Relaxed surfaces of Hg4ZnTe5 (R3m)

Miller indices refer to the conventional cell with roughly a = 4.7 Å, c = 56.9 Å. A slab's termination, or an adsorbate's site, needn't be the most stable one. Unless it was free, the lattice is the bulk crystal's, which may come from another functional.

A (11-20) slab (16 Hg, 20 Te and 4 Zn atoms), relaxed in RPBE with the first 20 atoms held:
40
Lattice="8.1559 0 0 2.7186 19.2407 0 0 0 21.3232" pbc="T T F"
Hg 4.078 0.024 9.484
Te 1.359 1.048 9.484
Hg 1.359 3.954 9.484
Te 6.797 4.974 9.484
Zn 6.797 7.689 9.484
Te 4.078 8.47 9.484
Hg 4.078 11.388 9.484
Te 9.515 12.42 9.484
Hg 9.515 15.329 9.484
Te 6.797 16.355 9.484
Hg 8.156 0.024 11.839
Te 5.437 1.048 11.839
Hg 5.437 3.954 11.839
Te 2.719 4.974 11.839
Zn 2.719 7.689 11.839
Te 8.156 8.47 11.839
Hg 8.156 11.388 11.839
Te 5.437 12.42 11.839
Hg 5.437 15.329 11.839
Te 2.719 16.355 11.839
Te 5.243 12.308 6.942
Te 5.26 0.933 6.957
Te 2.531 4.887 6.965
Te 2.545 16.24 6.959
Te 8.075 8.377 7.215
Hg 4.996 3.662 7.658
Hg 7.688 11.149 7.689
Hg 5.014 15.041 7.662
Hg 10.447 18.972 7.66
Zn 2.3 7.357 7.849
Zn 6.378 7.357 13.474
Hg 3.61 11.149 13.634
Hg 0.918 3.662 13.665
Hg 9.092 15.041 13.661
Hg 6.37 18.972 13.663
Te 3.997 8.377 14.108
Te 1.182 0.933 14.367
Te 6.609 4.887 14.358
Te 9.32 12.308 14.381
Te 6.622 16.24 14.364

A (11-20) slab with O added as an adsorbate (16 Hg, 1 O, 20 Te and 4 Zn atoms), relaxed in RPBE with the first 20 atoms held:
41
Lattice="8.1559 0 0 2.7186 19.2407 0 0 0 21.3232" pbc="T T F"
Te 5.26 0.933 5.707
Te 2.531 4.887 5.715
Te 5.243 12.308 5.692
Te 2.545 16.24 5.709
Te 8.075 8.377 5.965
Hg 4.996 3.662 6.408
Hg 7.688 11.149 6.439
Hg 5.014 15.041 6.412
Hg 10.447 18.972 6.41
Zn 2.3 7.357 6.599
Hg 4.078 0.024 8.234
Te 1.359 1.048 8.234
Hg 1.359 3.954 8.234
Te 6.797 4.974 8.234
Zn 6.797 7.689 8.234
Te 4.078 8.47 8.234
Hg 4.078 11.388 8.234
Te 9.515 12.42 8.234
Hg 9.515 15.329 8.234
Te 6.797 16.355 8.234
Te 8.266 8.524 10.417
Zn 2.741 7.743 10.531
Te 5.456 1.068 10.593
Te 2.781 4.985 10.572
Te 5.351 12.462 10.617
Te 2.724 16.417 10.58
Hg 5.567 4.018 10.73
Hg 8.139 11.498 10.724
Hg 5.501 15.419 10.743
Hg 0.088 0.138 10.751
Zn 6.861 7.269 12.272
Hg 1.093 3.674 12.426
Hg 3.385 11.352 12.361
Hg 9.1 15.225 12.405
Hg 6.444 19.05 12.447
O 5.629 8.629 12.744
Te 3.688 8.591 12.933
Te 1.263 0.984 13.241
Te 6.78 4.863 13.207
Te 9.155 12.515 13.232
Te 6.628 16.343 13.229

A (11-20) slab with O added as an adsorbate (16 Hg, 1 O, 20 Te and 4 Zn atoms), relaxed in RPBE with the first 20 atoms held:
41
Lattice="8.1559 0 0 2.7186 19.2407 0 0 0 21.3232" pbc="T T F"
Te 5.26 0.933 5.707
Te 2.531 4.887 5.715
Te 5.243 12.308 5.692
Te 2.545 16.24 5.709
Te 8.075 8.377 5.965
Hg 4.996 3.662 6.408
Hg 7.688 11.149 6.439
Hg 5.014 15.041 6.412
Hg 10.447 18.972 6.41
Zn 2.3 7.357 6.599
Hg 4.078 0.024 8.234
Te 1.359 1.048 8.234
Hg 1.359 3.954 8.234
Te 6.797 4.974 8.234
Zn 6.797 7.689 8.234
Te 4.078 8.47 8.234
Hg 4.078 11.388 8.234
Te 9.515 12.42 8.234
Hg 9.515 15.329 8.234
Te 6.797 16.355 8.234
Zn 3.001 7.457 10.504
Te 8.26 8.484 10.485
Te 5.468 1.011 10.601
Te 2.713 4.815 10.643
Te 5.409 12.435 10.609
Te 2.736 16.385 10.589
Hg 0.126 0.08 10.741
Hg 5.541 3.917 10.693
Hg 5.516 15.374 10.738
Hg 8.22 11.476 10.766
O 4.491 7.871 11.813
Zn 6.411 7.284 11.914
Hg 9.112 15.177 12.439
Hg 0.862 3.695 12.543
Hg 6.413 19.054 12.467
Hg 3.676 11.315 12.614
Te 6.586 4.979 13.167
Te 9.306 12.476 13.236
Te 6.639 16.335 13.22
Te 1.22 0.982 13.255
Te 4.038 8.74 13.613

A (11-20) slab with O added as an adsorbate (16 Hg, 1 O, 20 Te and 4 Zn atoms), relaxed in RPBE with the first 20 atoms held:
41
Lattice="8.1559 0 0 2.7186 19.2407 0 0 0 21.3232" pbc="T T F"
Te 5.26 0.933 5.707
Te 2.531 4.887 5.715
Te 5.243 12.308 5.692
Te 2.545 16.24 5.709
Te 8.075 8.377 5.965
Hg 4.996 3.662 6.408
Hg 7.688 11.149 6.439
Hg 5.014 15.041 6.412
Hg 10.447 18.972 6.41
Zn 2.3 7.357 6.599
Hg 4.078 0.024 8.234
Te 1.359 1.048 8.234
Hg 1.359 3.954 8.234
Te 6.797 4.974 8.234
Zn 6.797 7.689 8.234
Te 4.078 8.47 8.234
Hg 4.078 11.388 8.234
Te 9.515 12.42 8.234
Hg 9.515 15.329 8.234
Te 6.797 16.355 8.234
Te 8.191 8.507 10.472
Te 5.487 12.548 10.539
Te 2.782 16.487 10.527
Te 5.361 1.101 10.634
Te 2.716 4.95 10.582
Zn 2.757 7.661 10.552
Hg 5.529 4.043 10.733
Hg 8.187 11.465 10.715
Hg 8.166 0.306 10.772
Hg 5.649 15.627 10.832
Zn 6.445 7.444 12.15
Hg 3.806 11.111 12.276
Hg 9.829 14.765 12.343
Hg 0.928 3.809 12.48
Hg 6.321 19.104 12.537
Te 4.041 8.36 12.819
Te 6.642 5.031 13.199
Te 9.493 12.195 13.213
Te 1.134 1.107 13.275
Te 6.475 16.41 13.469
O 8.318 16.017 13.691

A (11-20) slab (16 Hg, 20 Te and 4 Zn atoms), relaxed in RPBE with the first 20 atoms held:
40
Lattice="8.1559 0 0 2.7186 19.2407 0 0 0 21.3232" pbc="T T F"
Te 5.26 0.933 5.707
Te 2.531 4.887 5.715
Te 5.243 12.308 5.692
Te 2.545 16.24 5.709
Te 8.075 8.377 5.965
Hg 4.996 3.662 6.408
Hg 7.688 11.149 6.439
Hg 5.014 15.041 6.412
Hg 10.447 18.972 6.41
Zn 2.3 7.357 6.599
Hg 4.078 0.024 8.234
Te 1.359 1.048 8.234
Hg 1.359 3.954 8.234
Te 6.797 4.974 8.234
Zn 6.797 7.689 8.234
Te 4.078 8.47 8.234
Hg 4.078 11.388 8.234
Te 9.515 12.42 8.234
Hg 9.515 15.329 8.234
Te 6.797 16.355 8.234
Te 8.184 8.523 10.483
Te 5.454 1.078 10.604
Te 2.737 4.948 10.582
Zn 2.738 7.674 10.561
Te 5.464 12.494 10.557
Te 2.737 16.403 10.594
Hg 5.55 4.036 10.74
Hg 8.215 11.486 10.729
Hg 0.09 0.141 10.753
Hg 5.516 15.46 10.752
Zn 6.432 7.455 12.17
Hg 3.692 11.182 12.347
Hg 9.184 15.096 12.448
Hg 0.987 3.729 12.476
Hg 6.454 19.042 12.48
Te 4.021 8.399 12.823
Te 1.258 1.003 13.241
Te 6.704 5.013 13.185
Te 9.415 12.358 13.203
Te 6.713 16.306 13.228

A (11-20) slab with CO added as an adsorbate (1 C, 16 Hg, 1 O, 20 Te and 4 Zn atoms), relaxed in RPBE with the first 20 atoms held:
42
Lattice="8.1559 0 0 2.7186 19.2407 0 0 0 21.3232" pbc="T T F"
Te 5.26 0.933 5.707
Te 2.531 4.887 5.715
Te 5.243 12.308 5.692
Te 2.545 16.24 5.709
Te 8.075 8.377 5.965
Hg 4.996 3.662 6.408
Hg 7.688 11.149 6.439
Hg 5.014 15.041 6.412
Hg 10.447 18.972 6.41
Zn 2.3 7.357 6.599
Hg 4.078 0.024 8.234
Te 1.359 1.048 8.234
Hg 1.359 3.954 8.234
Te 6.797 4.974 8.234
Zn 6.797 7.689 8.234
Te 4.078 8.47 8.234
Hg 4.078 11.388 8.234
Te 9.515 12.42 8.234
Hg 9.515 15.329 8.234
Te 6.797 16.355 8.234
Te 8.186 8.498 10.481
Te 5.452 1.083 10.6
Te 2.722 4.946 10.598
Zn 2.764 7.672 10.557
Te 5.473 12.492 10.554
Te 2.726 16.4 10.599
Hg 0.076 0.14 10.749
Hg 5.529 4.058 10.723
Hg 8.226 11.445 10.714
Hg 5.501 15.458 10.748
Hg 3.697 11.193 12.343
Zn 6.559 7.549 12.383
Hg 9.164 15.093 12.445
Hg 0.967 3.706 12.493
Hg 6.462 19.034 12.463
Te 4.028 8.41 12.822
Te 1.263 0.983 13.238
Te 6.681 4.983 13.185
Te 9.41 12.354 13.193
Te 6.701 16.302 13.228
C 7.421 8.401 14.388
O 7.667 8.611 15.48

A (11-20) slab with N added as an adsorbate (16 Hg, 1 N, 20 Te and 4 Zn atoms, net moment 1 μB), relaxed in RPBE with the first 20 atoms held:
41
Lattice="8.1559 0 0 2.7186 19.2407 0 0 0 21.3232" pbc="T T F"
Te 5.26 0.933 5.707
Te 2.531 4.887 5.715
Te 5.243 12.308 5.692
Te 2.545 16.24 5.709
Te 8.075 8.377 5.965
Hg 4.996 3.662 6.408
Hg 7.688 11.149 6.439
Hg 5.014 15.041 6.412
Hg 10.447 18.972 6.41
Zn 2.3 7.357 6.599
Hg 4.078 0.024 8.234
Te 1.359 1.048 8.234
Hg 1.359 3.954 8.234
Te 6.797 4.974 8.234
Zn 6.797 7.689 8.234
Te 4.078 8.47 8.234
Hg 4.078 11.388 8.234
Te 9.515 12.42 8.234
Hg 9.515 15.329 8.234
Te 6.797 16.355 8.234
Te 2.849 4.991 10.535
Te 8.155 8.541 10.471
Te 5.47 12.482 10.549
Te 5.459 1.061 10.6
Zn 2.717 7.754 10.591
Te 2.743 16.349 10.6
Hg 0.037 0.06 10.717
Hg 8.236 11.477 10.719
Hg 5.533 15.425 10.741
Hg 5.786 4.126 10.873
Hg 1.473 3.415 12.345
Hg 3.673 11.238 12.344
Zn 6.497 7.772 12.432
Hg 9.183 15.056 12.449
Hg 6.559 18.893 12.414
Te 3.977 8.473 12.851
Te 1.323 0.8 13.235
Te 9.388 12.339 13.219
Te 6.708 16.21 13.253
Te 6.975 4.603 13.431
N 7.245 6.524 13.696

A (11-20) slab with N added as an adsorbate (16 Hg, 1 N, 20 Te and 4 Zn atoms, net moment 1 μB), relaxed in RPBE with the first 20 atoms held:
41
Lattice="8.1559 0 0 2.7186 19.2407 0 0 0 21.3232" pbc="T T F"
Te 5.26 0.933 5.707
Te 2.531 4.887 5.715
Te 5.243 12.308 5.692
Te 2.545 16.24 5.709
Te 8.075 8.377 5.965
Hg 4.996 3.662 6.408
Hg 7.688 11.149 6.439
Hg 5.014 15.041 6.412
Hg 10.447 18.972 6.41
Zn 2.3 7.357 6.599
Hg 4.078 0.024 8.234
Te 1.359 1.048 8.234
Hg 1.359 3.954 8.234
Te 6.797 4.974 8.234
Zn 6.797 7.689 8.234
Te 4.078 8.47 8.234
Hg 4.078 11.388 8.234
Te 9.515 12.42 8.234
Hg 9.515 15.329 8.234
Te 6.797 16.355 8.234
Te 2.809 4.928 10.531
Te 8.196 8.471 10.474
Hg 7.891 0.474 10.563
Zn 2.758 7.639 10.552
Te 5.551 12.511 10.56
Hg 5.306 15.455 10.578
Hg 5.618 3.766 10.662
Hg 8.303 11.427 10.723
Te 2.6 16.408 10.671
Te 5.119 0.958 10.753
Zn 6.448 7.361 12.126
Hg 3.859 11.082 12.286
Hg 0.981 3.93 12.367
N 6.265 16.774 12.406
Hg 9.421 14.786 12.601
Te 4.069 8.319 12.807
Hg 5.15 18.516 12.817
Te 6.63 4.939 13.141
Te 9.539 12.063 13.238
Te 0.645 1.193 13.291
Te 7.389 16.257 13.985

A (11-20) slab with N added as an adsorbate (16 Hg, 1 N, 20 Te and 4 Zn atoms, net moment 1 μB), relaxed in RPBE with the first 20 atoms held:
41
Lattice="8.1559 0 0 2.7186 19.2407 0 0 0 21.3232" pbc="T T F"
Te 5.26 0.933 5.707
Te 2.531 4.887 5.715
Te 5.243 12.308 5.692
Te 2.545 16.24 5.709
Te 8.075 8.377 5.965
Hg 4.996 3.662 6.408
Hg 7.688 11.149 6.439
Hg 5.014 15.041 6.412
Hg 10.447 18.972 6.41
Zn 2.3 7.357 6.599
Hg 4.078 0.024 8.234
Te 1.359 1.048 8.234
Hg 1.359 3.954 8.234
Te 6.797 4.974 8.234
Zn 6.797 7.689 8.234
Te 4.078 8.47 8.234
Hg 4.078 11.388 8.234
Te 9.515 12.42 8.234
Hg 9.515 15.329 8.234
Te 6.797 16.355 8.234
Hg 7.872 0.419 10.471
Hg 5.198 3.928 10.518
Zn 2.817 7.521 10.514
Te 8.199 8.478 10.461
Te 5.477 12.423 10.526
Te 2.781 16.509 10.592
Te 2.485 4.876 10.695
Hg 8.232 11.394 10.699
Hg 5.487 15.387 10.665
Te 5.176 1 10.812
Zn 6.389 7.507 12.084
Hg 3.719 11.105 12.292
Hg 9.5 14.891 12.303
N 1.1 1.605 12.356
Hg 8.279 3.503 12.592
Te 3.988 8.358 12.808
Te 6.229 5.107 13.153
Te 9.449 12.239 13.194
Te 6.771 15.524 13.266
Hg 6.038 18.109 13.483
Te 2.073 1.229 14.06

A (11-20) slab with N added as an adsorbate (16 Hg, 1 N, 20 Te and 4 Zn atoms), relaxed in RPBE with the first 20 atoms held:
41
Lattice="8.1559 0 0 2.7186 19.2407 0 0 0 21.3232" pbc="T T F"
Te 5.26 0.933 5.707
Te 2.531 4.887 5.715
Te 5.243 12.308 5.692
Te 2.545 16.24 5.709
Te 8.075 8.377 5.965
Hg 4.996 3.662 6.408
Hg 7.688 11.149 6.439
Hg 5.014 15.041 6.412
Hg 10.447 18.972 6.41
Zn 2.3 7.357 6.599
Hg 4.078 0.024 8.234
Te 1.359 1.048 8.234
Hg 1.359 3.954 8.234
Te 6.797 4.974 8.234
Zn 6.797 7.689 8.234
Te 4.078 8.47 8.234
Hg 4.078 11.388 8.234
Te 9.515 12.42 8.234
Hg 9.515 15.329 8.234
Te 6.797 16.355 8.234
Te 8.341 8.562 10.429
Zn 2.841 7.709 10.521
Te 5.437 1.144 10.604
Te 2.729 5.013 10.645
Hg 8.103 11.526 10.605
Te 2.648 16.457 10.636
Hg 5.528 4.083 10.727
Hg 0.083 0.229 10.768
Te 5.278 12.071 10.768
Hg 5.519 15.891 10.796
Zn 6.691 7.472 12.129
N 4.719 10.871 12.443
Hg 3.686 0.105 12.539
Hg 8.994 15.446 12.515
Hg 0.955 3.849 12.55
Te 4.372 8.749 12.564
Hg 2.84 11.719 12.971
Te 6.646 5.103 13.218
Te 1.169 1.124 13.303
Te 8.596 12.696 13.381
Te 6.547 16.581 13.364
